Relaxed surfaces of SSc2Br2 (P3m1)

Miller indices refer to the conventional cell with roughly a = 3.7 Å, c = 9.5 Å. A slab's termination, or an adsorbate's site, needn't be the most stable one. Unless it was free, the lattice is the bulk crystal's, which may come from another functional.

A (0001) slab (4 Br, 2 S and 4 Sc atoms), relaxed in r2SCAN+rVV10 with the first 4 atoms held:
10
Lattice="3.8376 0 0 -1.9188 3.3235 0 0 0 31.5647" pbc="T T F"
S 0 0 13.753
Sc 0 2.216 14.88
Br 1.919 1.108 16.685
Sc 0 0 18.316
Br 1.919 1.108 7.442
Sc 0 0 9.064
Br 0 2.216 10.65
Br 0 2.216 19.907
S 0 0 23.068
Sc 0 2.216 24.064

A (01-13) slab (24 Br, 12 S and 24 Sc atoms), relaxed in r2SCAN+rVV10 with the first 24 atoms held:
60
Lattice="3.8376 0 0 0 27.1805 0 0 0 28.5241" pbc="T T F"
S 0 4.932 12.04
Sc 1.919 6.51 11.967
S 1.919 18.522 12.04
Sc 0 20.101 11.967
Br 0 1.205 12.804
Br 1.919 14.795 12.804
Sc 0 12.909 13.21
Sc 1.919 26.499 13.21
Br 1.919 10.988 13.654
Br 0 24.578 13.654
Sc 0 8.949 14.225
Sc 1.919 22.539 14.225
S 1.919 7.37 14.299
S 0 20.961 14.299
Br 1.919 3.643 15.062
Br 0 17.234 15.062
Sc 0 1.757 15.468
Sc 1.919 15.347 15.468
Br 0 13.426 15.912
Br 1.919 27.017 15.912
Sc 1.919 11.387 16.484
Sc 0 24.977 16.484
S 0 9.809 16.557
S 1.919 23.399 16.557
Br 0 22.732 6.666
S 0 27.017 7.501
Br 1.919 9.254 7.567
Br 1.919 5.737 7.788
Sc 0 24.701 8.52
Sc 1.919 22.214 8.609
Sc 1.919 0.629 8.764
Sc 0 7.662 8.847
Br 0 19.865 9.038
S 0 16.212 9.432
Sc 0 4.463 9.632
S 1.919 2.839 9.691
Sc 1.919 17.563 9.77
Sc 1.919 9.954 10.091
Br 1.919 25.792 10.54
Br 0 12.003 10.558
Br 1.919 22.129 11.382
Br 0 8.65 11.539
Br 1.919 19.7 17.017
Br 0 5.922 17.239
Sc 0 17.964 17.76
Sc 1.919 4.126 17.884
Br 0 2.036 18.124
Br 1.919 15.951 18.327
Sc 0 13.727 18.416
S 1.919 12.265 18.9
S 0 25.815 18.886
Sc 1.919 0.159 19.288
Sc 1.919 20.094 19.59
Br 1.919 7.903 19.829
Sc 0 6.064 19.931
Br 0 21.919 19.873
Br 0 18.367 20.473
Sc 0 3.062 20.729
S 1.919 1.449 21.296
Br 1.919 4.958 21.926
